Relaxed crystal structures

RaNiS2 (Cmcm), relaxed in r2SCAN+rVV10:
{"group": "Cmcm", "cell": {"a": 6.795, "b": 11.096, "c": 5.29}, "sites": [["Ra", "4c", 0, 0.3471, 0.25], ["Ni", "4a", 0, 0, 0], ["S", "8g", 0.2209, 0.0872, 0.25]]}

CsCuO2 (Cmcm), relaxed in r2SCAN+rVV10:
{"group": "Cmcm", "cell": {"a": 6.354, "b": 10.21, "c": 5.029}, "sites": [["Cs", "4c", 0, 0.3388, 0.25], ["Cu", "4a", 0, 0, 0], ["O", "8g", 0.1908, 0.0498, 0.25]]}

BaPdO2 (Cmcm), relaxed in r2SCAN+rVV10:
{"group": "Cmcm", "cell": {"a": 5.805, "b": 9.079, "c": 5.247}, "sites": [["Ba", "4c", 0, 0.3469, 0.25], ["Pd", "4a", 0, 0, 0], ["O", "8g", 0.2325, 0.0873, 0.25]]}

RaNiO2 (Cmcm), relaxed in r2SCAN+rVV10:
{"group": "Cmcm", "cell": {"a": 5.768, "b": 9.566, "c": 4.759}, "sites": [["Ra", "4c", 0, 0.3438, 0.25], ["Ni", "4a", 0, 0, 0], ["O", "8g", 0.2166, 0.077, 0.25]]}

RaPdO2 (Cmcm), relaxed in r2SCAN+rVV10:
{"group": "Cmcm", "cell": {"a": 5.896, "b": 9.431, "c": 5.259}, "sites": [["Ra", "4c", 0, 0.3459, 0.25], ["Pd", "4a", 0, 0, 0], ["O", "8g", 0.2287, 0.0847, 0.25]]}

BaPdP2 (Cmcm), relaxed in r2SCAN+rVV10:
{"group": "Cmcm", "cell": {"a": 5.139, "b": 12.143, "c": 6.046}, "sites": [["Ba", "4c", 0, 0.3378, 0.25], ["Pd", "4a", 0, 0, 0], ["P", "8g", 0.288, 0.0968, 0.25]]}

BaPtP2 (Cmcm), relaxed in r2SCAN+rVV10:
{"group": "Cmcm", "cell": {"a": 5.05, "b": 12.196, "c": 6.14}, "sites": [["Ba", "4c", 0, 0.342, 0.25], ["Pt", "4a", 0, 0, 0], ["P", "8g", 0.2809, 0.0984, 0.25]]}
